Relaxed point defects in ScGa7N8 (Cm)

Each is one defect in a periodic cell, named by the atoms that it adds and removes. Nearby atoms may have rearranged, and its site needn't be the most stable one. Unless it was free, the lattice is the bulk crystal's, which may come from another functional.

One interstitial P atom (Ga28N32PSc4, atomic moments summing to 0.6 μB), loosely relaxed in r2SCAN:
65
Lattice="-5.2125 6.4452 5.5856 5.2125 6.4452 -5.5856 -5.2211 6.4452 -5.5887" pbc="T T T"
Ga -0.016 11.276 -8.328
N -0.658 9.65 -7.505
Ga -2.595 9.617 -7.416
Ga -2.544 12.892 -7.45
N -0.597 12.912 -7.443
P 1.967 6.838 -5.854
N -3.208 6.451 -5.592
Sc 0.077 9.578 -5.588
Ga -5.158 9.711 -5.563
N -3.198 9.656 -5.579
N 2.154 9.72 -5.574
Sc -5.139 12.896 -5.583
N -3.076 12.905 -5.596
N -3.293 16.16 -5.625
Ga -2.518 14.591 -4.777
Ga -2.525 11.263 -4.709
N -0.586 11.309 -4.672
N -0.725 7.979 -4.56
Ga -2.672 8.059 -4.592
N -5.812 11.246 -4.595
N -5.81 14.534 -4.593
N -5.871 17.667 -4.591
N -5.718 8.184 -4.534
Ga 2.812 8.287 -4.427
N -3.195 14.63 -2.977
N -3.196 11.255 -2.872
Ga 0.064 11.264 -2.855
Ga -0.014 4.851 -2.76
Ga 0.02 8.038 -2.781
Ga -5.169 11.298 -2.77
Ga -5.159 14.511 -2.785
N -3.299 4.84 -2.714
N 1.97 4.803 -2.695
Ga -5.151 8.106 -2.701
N -3.22 8.073 -2.738
N 1.995 8.09 -2.697
Ga -2.472 12.961 -2.315
N -0.577 12.902 -2.062
Ga -2.532 3.235 -1.874
Ga -2.6 6.449 -1.852
N -0.653 6.457 -1.907
N -5.862 9.715 -1.89
Ga -2.516 9.681 -1.864
N -0.571 9.687 -1.887
Ga -7.852 12.893 -1.894
N -5.892 12.902 -1.876
N -0.575 3.21 -1.83
Ga -7.809 9.734 -1.832
N -3.197 6.407 0.01
Ga -5.174 6.468 0.01
N -3 9.455 -0.013
Ga -0.022 9.647 0.001
Sc -5.06 9.861 0.004
N -3.878 11.824 0.042
Sc -0.097 12.929 -0.034
Ga -5.68 12.786 0.074
Ga -2.529 4.859 0.942
N -5.788 8.08 0.894
Ga -2.517 7.939 0.965
Ga -7.993 11.256 1.01
Ga -2.547 10.951 1.113
N -6.12 11.253 1.128
Ga -5.161 8.104 2.72
N -3.211 4.841 2.771
N -3.22 8.055 2.788

One interstitial P atom (Ga28N32PSc4, charge +2, atomic moments summing to 0.7 μB), loosely relaxed in r2SCAN:
65
Lattice="-5.2125 6.4452 5.5856 5.2125 6.4452 -5.5856 -5.2211 6.4452 -5.5887" pbc="T T T"
Ga 0.223 11.476 -8.253
N -0.607 9.666 -7.752
Ga -2.905 9.666 -7.448
Ga -2.61 12.923 -7.433
N -0.63 12.942 -7.416
Ga -4.94 16.111 -5.823
Sc -0.072 9.667 -5.676
Ga 0.009 6.457 -5.555
N 2.005 6.452 -5.584
N -3.212 9.667 -5.562
N 2.003 9.667 -5.595
N -3.206 12.908 -5.576
N -3.05 16.111 -5.614
Ga -5.212 9.667 -5.544
Ga -2.606 8.03 -4.646
N -0.656 8.015 -4.642
N -5.867 8.096 -4.635
Ga 2.616 8.077 -4.646
N -5.867 11.237 -4.635
Ga -2.606 11.302 -4.645
N -0.656 11.319 -4.642
Ga -2.541 14.459 -4.632
N -5.78 14.769 -4.506
N -5.786 17.453 -4.506
P -6.449 16.109 -3.734
N -3.126 4.847 -2.761
Ga 0.021 8.047 -2.84
N 1.968 8.05 -2.807
Ga -5.193 8.087 -2.82
N -3.243 8.063 -2.807
Ga -5.193 11.246 -2.82
N -3.243 11.27 -2.806
Ga 0.021 11.284 -2.839
N -3.124 14.485 -2.761
Ga -0.064 4.883 -2.731
N 1.892 4.903 -2.732
Ga -4.988 14.301 -2.668
Ga -7.79 9.666 -1.975
N -5.882 9.666 -2.012
Ga -2.575 6.509 -1.859
N -0.656 6.507 -1.891
Ga -2.586 9.666 -1.901
N -0.606 9.666 -1.909
Ga -2.574 12.824 -1.858
N -0.656 12.824 -1.89
Ga -2.528 3.221 -1.824
N -0.583 3.221 -1.826
N -5.842 12.836 -1.831
Ga -7.822 12.854 -1.847
N -3.281 9.667 -0.092
Ga -5.203 6.43 0.03
N -3.207 6.437 0.001
Sc -5.36 9.667 -0.043
N -8.419 12.869 0.01
Sc -0.061 6.519 0.052
Sc -0.06 12.812 0.053
Ga -2.596 4.811 0.939
N -5.819 7.963 1.009
Ga -2.903 8.072 0.957
Ga -7.753 11.318 0.954
Ga -2.899 11.263 0.955
N -5.82 11.371 1.01
N -3.244 4.837 2.778
Ga -5.277 8.004 2.855
N -3.321 7.983 2.855

One interstitial P atom (Ga28N32PSc4, charge +4, atomic moments summing to 0.7 μB), loosely relaxed in r2SCAN:
65
Lattice="-5.2125 6.4452 5.5856 5.2125 6.4452 -5.5856 -5.2211 6.4452 -5.5887" pbc="T T T"
Ga -0.02 11.28 -8.401
N -0.715 9.675 -7.563
Ga 2.602 9.632 -7.466
Ga -2.628 9.66 -7.475
Ga -2.647 16.059 -7.466
Ga -2.595 12.84 -7.425
N -0.638 12.842 -7.446
Sc -4.216 7.575 -6.257
N -3.314 9.535 -5.561
N 2.062 9.638 -5.603
Sc -0.005 9.698 -5.616
N -3.228 12.823 -5.593
Ga -0.024 12.832 -5.578
N -3.257 16.087 -5.59
N -5.89 7.895 -4.722
Ga -2.676 14.44 -4.677
N -5.934 17.789 -4.696
N -0.527 8.031 -4.56
Ga 2.486 8.101 -4.574
N -5.937 11.22 -4.576
Ga -2.629 11.256 -4.636
N -5.922 14.627 -4.599
N -0.686 11.322 -4.549
Ga -2.431 8.114 -4.418
N -3.287 4.789 -2.785
Ga -0.027 4.825 -2.76
Ga -5.221 7.97 -2.809
Ga -5.185 11.178 -2.806
N -3.249 11.197 -2.784
Ga -5.217 14.533 -2.816
N -3.264 14.489 -2.805
N 1.921 4.802 -2.743
N -3.271 8.027 -2.728
Ga 0.021 8.005 -2.713
N 1.96 7.988 -2.748
Ga -0.024 11.238 -2.738
Ga -7.63 12.722 -2.054
N -5.924 9.585 -2.034
Ga -2.755 12.853 -1.964
N -0.72 6.407 -1.925
N -5.719 12.847 -1.919
N -0.63 3.157 -1.846
Ga -2.655 6.393 -1.847
Ga -2.587 9.628 -1.81
N -0.635 9.638 -1.832
N -0.698 12.865 -1.721
Sc -5.296 9.602 -0.07
Ga -0.16 3.316 0.039
N -3.256 6.411 0.028
Sc -0.077 6.465 0.018
N -3.231 9.609 0.018
Ga -0.008 9.688 -0.002
N -2.642 12.834 0.019
P -0.912 12.781 0.046
N -7.914 12.889 -0.024
Ga -5.802 12.854 0.027
Ga -2.659 4.799 0.944
N -5.948 7.925 0.926
Ga -2.638 8.027 0.954
Ga -2.747 11.126 1.025
Ga -7.842 11.198 0.984
N -5.853 11.237 1.012
Ga -5.362 8.051 2.66
N -3.286 4.769 2.791
N -3.333 7.949 2.877

One interstitial Co atom (CoGa28N32Sc4, charge +3), loosely relaxed in r2SCAN:
65
Lattice="-5.2125 6.4452 5.5856 5.2125 6.4452 -5.5856 -5.2211 6.4452 -5.5887" pbc="T T T"
Ga 0.085 11.341 -8.338
N -0.768 9.666 -7.671
Ga -2.556 12.898 -7.445
N -0.602 12.899 -7.446
Ga -2.78 9.667 -7.238
Sc -0.035 9.666 -5.656
Ga -5.106 16.111 -5.673
N -3.165 6.449 -5.589
Ga -0.029 6.481 -5.579
N 1.961 6.563 -5.646
N 2.041 9.666 -5.614
Sc -5.239 12.943 -5.563
N -3.166 12.883 -5.588
Ga -0.03 12.851 -5.58
N -3.169 16.111 -5.6
Sc -5.238 19.281 -5.563
Ga -5.246 9.666 -5.533
N -3.263 9.666 -5.452
Ga -2.549 14.489 -4.66
Ga -2.598 8.026 -4.581
N -0.656 8.023 -4.621
N -5.855 8.087 -4.611
Ga 2.632 8.113 -4.632
N -5.855 11.245 -4.611
Ga -2.599 11.306 -4.581
N -0.656 11.309 -4.62
N -5.954 14.692 -4.543
N -5.954 17.53 -4.543
N -3.205 4.814 -2.813
Ga 0.011 4.839 -2.786
N 2.042 4.788 -2.816
Ga 0.033 8.041 -2.818
N 1.986 8.033 -2.793
Ga -5.192 8.079 -2.787
Ga -5.192 11.253 -2.787
Ga 0.034 11.292 -2.817
Ga -5.127 14.436 -2.753
N -3.205 14.519 -2.813
N -3.228 8.066 -2.732
N -3.228 11.267 -2.732
Ga -2.534 3.221 -1.866
Ga -2.58 6.425 -1.911
N -0.63 6.443 -1.924
Ga -7.81 9.666 -1.906
N -5.872 9.666 -1.941
N -0.567 9.667 -1.88
Ga -7.768 12.88 -1.86
N -5.813 12.878 -1.86
Ga -2.58 12.908 -1.911
N -0.63 12.889 -1.924
N -0.563 3.221 -1.847
Ga -2.512 9.666 -1.849
N -3.252 6.324 -0.062
Sc -5.189 9.666 -0.016
N -3.047 9.666 0.109
Ga -2.751 7.845 0.848
Ga -2.747 11.487 0.848
Ga -7.761 11.288 0.926
Ga -2.58 4.774 0.953
N -5.809 7.984 0.97
N -5.81 11.348 0.97
Co -1.781 9.665 1.843
N -3.226 4.855 2.792
Ga -5.202 8.048 2.8
N -3.17 8.1 2.769

One interstitial Co atom (CoGa28N32Sc4, charge +1, atomic moments summing to 1.9 μB), loosely relaxed in r2SCAN:
65
Lattice="-5.2125 6.4452 5.5856 5.2125 6.4452 -5.5856 -5.2211 6.4452 -5.5887" pbc="T T T"
Ga 0.082 11.345 -8.356
N -0.673 9.667 -7.514
Ga -2.565 12.903 -7.461
N -0.603 12.91 -7.454
Ga -2.728 9.666 -7.374
Ga -5.118 16.111 -5.683
Ga -0.015 6.459 -5.583
N 1.97 6.501 -5.626
Ga -5.228 9.666 -5.563
Sc 0.001 9.666 -5.597
N 2.072 9.666 -5.608
N -3.133 12.889 -5.603
Ga -0.015 12.874 -5.583
N -3.173 16.112 -5.605
N -3.243 9.667 -5.535
Ga -2.567 14.484 -4.659
Ga -2.588 8.037 -4.631
N -0.651 7.996 -4.62
N -5.865 8.115 -4.618
Ga 2.632 8.083 -4.646
N -5.864 11.217 -4.618
Ga -2.588 11.296 -4.631
N -0.651 11.336 -4.62
N -5.846 14.522 -4.648
N -5.847 17.701 -4.649
Co -6.626 16.111 -3.761
N -3.208 4.818 -2.807
Ga -0.002 4.85 -2.803
N 1.972 4.86 -2.788
Ga 0.017 8.034 -2.817
N 1.975 8.045 -2.802
Ga -5.202 8.079 -2.81
N -3.242 8.066 -2.788
Ga -5.201 11.253 -2.81
N -3.242 11.266 -2.788
Ga 0.017 11.299 -2.817
Ga -5.131 14.433 -2.77
N -3.208 14.514 -2.807
N -0.673 6.447 -1.96
N -5.886 9.666 -1.963
N -0.673 12.886 -1.96
Ga -2.547 3.221 -1.867
N -0.581 3.221 -1.866
Ga -2.604 6.447 -1.905
Ga -7.819 9.666 -1.916
Ga -2.549 9.666 -1.883
N -0.588 9.666 -1.9
Ga -7.777 12.874 -1.876
N -5.815 12.868 -1.869
Ga -2.604 12.885 -1.905
N -3.242 6.386 -0.04
Sc 0.018 6.425 -0.034
Sc -5.213 9.666 -0.033
N -3.122 9.666 -0.015
N -8.345 12.889 -0.018
Ga -2.581 4.804 0.939
Ga -2.689 7.954 0.886
Ga -7.78 11.293 0.927
Ga -2.689 11.378 0.886
N -5.834 7.993 0.961
N -5.834 11.34 0.96
N -3.237 4.842 2.783
Ga -5.214 8.037 2.783
N -3.24 8.027 2.798
Sc -5.195 6.462 5.552

One interstitial Co atom (CoGa28N32Sc4, charge -1), loosely relaxed in r2SCAN:
65
Lattice="-5.2125 6.4452 5.5856 5.2125 6.4452 -5.5856 -5.2211 6.4452 -5.5887" pbc="T T T"
Ga 0.07 11.366 -8.317
Ga -2.656 9.667 -7.487
Ga -2.581 12.893 -7.45
N -0.679 9.693 -7.381
N -0.616 12.937 -7.429
Ga -5.115 16.112 -5.697
N 1.977 6.437 -5.572
Ga -5.224 9.666 -5.574
N -3.24 9.667 -5.581
N 2.07 9.667 -5.582
N -3.134 12.891 -5.594
N -3.159 16.114 -5.608
Ga -0.003 6.434 -5.548
Sc -0.005 9.672 -5.536
N -5.844 14.456 -4.707
N -5.85 17.763 -4.674
Ga -2.595 8.045 -4.647
N -0.663 7.969 -4.596
N -5.884 8.136 -4.608
Ga 2.618 8.058 -4.638
N -5.884 11.198 -4.607
Ga -2.595 11.288 -4.647
N -0.664 11.369 -4.591
Ga -2.601 14.477 -4.633
Co -6.151 16.078 -3.716
N -3.213 4.841 -2.771
Ga -0.034 4.852 -2.786
N 1.908 4.88 -2.759
Ga -0.005 8.028 -2.794
N 1.958 8.046 -2.787
Ga -5.215 8.082 -2.813
N -3.258 8.07 -2.799
Ga -5.215 11.252 -2.812
N -3.259 11.263 -2.799
Ga -0.003 11.309 -2.794
N -3.211 14.489 -2.767
Ga -5.143 14.402 -2.725
N -0.709 6.451 -1.962
N -5.901 9.666 -1.97
N -0.707 12.88 -1.951
N -0.621 3.222 -1.857
Ga -2.622 6.473 -1.863
Ga -7.824 9.667 -1.916
Ga -2.586 9.667 -1.871
N -0.615 9.671 -1.902
Ga -7.796 12.887 -1.862
Ga -2.621 12.858 -1.861
Ga -2.582 3.221 -1.847
N -5.83 12.839 -1.835
N -3.229 9.667 -0.056
N -3.239 6.449 0.01
Sc 0.01 6.405 -0.041
Ga -5.22 6.453 0.034
Sc -5.278 9.665 -0.02
N -8.352 12.887 -0.005
Ga -2.593 4.831 0.948
N -5.873 7.998 0.988
Ga -2.616 8.086 0.965
Ga -2.616 11.24 0.968
Ga -7.81 11.301 0.952
N -5.872 11.334 0.985
N -3.252 4.844 2.799
Ga -5.249 8.034 2.803
N -3.308 8.008 2.829
Sc -5.209 6.477 5.556

One interstitial Co atom (CoGa28N32Sc4, atomic moments summing to 1 μB), loosely relaxed in r2SCAN:
65
Lattice="-5.2125 6.4452 5.5856 5.2125 6.4452 -5.5856 -5.2211 6.4452 -5.5887" pbc="T T T"
Ga 0.067 11.367 -8.324
Ga -2.684 9.688 -7.461
N -0.69 9.722 -7.47
Ga -2.579 12.907 -7.447
N -0.617 12.938 -7.429
Ga -5.07 16.123 -5.712
N -3.151 6.444 -5.586
N 1.979 6.45 -5.576
Ga -5.22 9.661 -5.564
N -3.234 9.669 -5.569
Sc -0.021 9.677 -5.573
N 2.051 9.666 -5.587
N -3.13 12.894 -5.587
Ga -0.024 12.891 -5.556
N -3.141 16.116 -5.607
Ga -0.001 6.44 -5.545
N -5.891 14.39 -4.679
Ga -2.597 8.046 -4.637
N -0.66 7.988 -4.61
N -5.88 8.129 -4.605
Ga 2.617 8.067 -4.637
N -5.882 11.193 -4.604
Ga -2.596 11.29 -4.634
N -0.662 11.352 -4.599
Ga -2.585 14.478 -4.633
N -5.872 17.755 -4.595
Co -6.238 15.978 -3.835
N -3.222 4.834 -2.779
Ga -0.032 4.858 -2.784
N 1.913 4.886 -2.752
Ga 0 8.037 -2.806
Ga -5.211 8.09 -2.804
N -3.253 8.077 -2.79
N 1.961 8.053 -2.788
Ga -5.211 11.258 -2.805
N -3.253 11.267 -2.788
Ga 0.009 11.311 -2.804
N -3.199 14.497 -2.768
Ga -5.113 14.412 -2.711
N -0.707 6.46 -1.964
N -5.892 9.673 -1.961
Ga -2.626 6.469 -1.873
Ga -7.814 9.673 -1.921
Ga -2.575 9.672 -1.861
N -0.601 9.679 -1.897
Ga -7.792 12.892 -1.857
Ga -2.611 12.861 -1.86
N -0.69 12.877 -1.936
Ga -2.57 3.227 -1.846
N -0.613 3.229 -1.847
N -5.824 12.858 -1.829
Sc 0.017 6.375 -0.051
Sc -0.005 0.022 -0.008
N -3.261 6.416 -0.009
Sc -5.262 9.667 -0.015
N -3.198 9.672 -0.031
Ga -2.595 4.82 0.948
Ga -2.692 8.019 0.939
N -5.857 7.997 0.996
Ga -7.798 11.305 0.951
N -5.863 11.339 0.987
Ga -2.649 11.28 0.973
N -3.244 4.852 2.799
Ga -5.241 8.039 2.816
N -3.291 8.027 2.832

One interstitial Co atom (CoGa28N32Sc4, charge +2, atomic moments summing to 2.9 μB), loosely relaxed in r2SCAN:
65
Lattice="-5.2125 6.4452 5.5856 5.2125 6.4452 -5.5856 -5.2211 6.4452 -5.5887" pbc="T T T"
Ga 0.094 11.359 -8.334
N -0.701 9.666 -7.574
Ga -2.568 12.903 -7.444
N -0.607 12.909 -7.441
Ga -2.776 9.666 -7.307
Ga -5.098 16.111 -5.687
N -3.149 6.444 -5.588
Ga -0.026 6.468 -5.572
N 1.963 6.53 -5.627
Sc -0.015 9.666 -5.609
N 2.056 9.666 -5.6
N -3.148 12.889 -5.587
Ga -0.026 12.864 -5.572
N -3.163 16.112 -5.598
Ga -5.239 9.666 -5.538
N -3.252 9.666 -5.489
Ga -2.594 8.03 -4.601
N -0.656 8.009 -4.613
N -5.865 8.105 -4.604
Ga 2.629 8.097 -4.629
N -5.865 11.228 -4.604
Ga -2.595 11.303 -4.601
N -0.656 11.323 -4.613
Ga -2.561 14.486 -4.65
N -5.87 14.586 -4.601
N -5.871 17.636 -4.601
Co -6.791 16.112 -3.754
N -3.202 4.817 -2.798
N 1.979 4.841 -2.782
Ga -0.009 4.85 -2.783
Ga 0.02 8.039 -2.811
N 1.976 8.041 -2.789
Ga -5.199 8.083 -2.792
N -3.239 8.066 -2.758
Ga -5.199 11.25 -2.792
N -3.239 11.266 -2.758
Ga 0.02 11.294 -2.811
N -3.201 14.516 -2.798
Ga -5.118 14.419 -2.748
Ga -2.541 3.221 -1.855
Ga -2.595 6.441 -1.899
N -0.661 6.452 -1.936
Ga -7.815 9.666 -1.909
N -5.883 9.666 -1.947
Ga -2.544 9.666 -1.857
N -0.586 9.666 -1.885
Ga -7.78 12.875 -1.859
N -5.819 12.869 -1.856
Ga -2.595 12.891 -1.899
N -0.661 12.88 -1.935
N -0.576 3.221 -1.846
N -3.249 6.356 -0.042
Sc 0.004 6.445 -0.004
Sc -5.221 9.666 -0.016
N -3.113 9.666 0.041
Ga -2.741 7.901 0.88
Ga -7.774 11.292 0.936
Ga -2.742 11.431 0.881
Ga -2.584 4.789 0.956
N -5.828 7.986 0.976
N -5.828 11.347 0.976
N -3.237 4.847 2.797
Ga -5.221 8.037 2.803
N -3.233 8.047 2.802
Sc -5.208 6.442 5.582
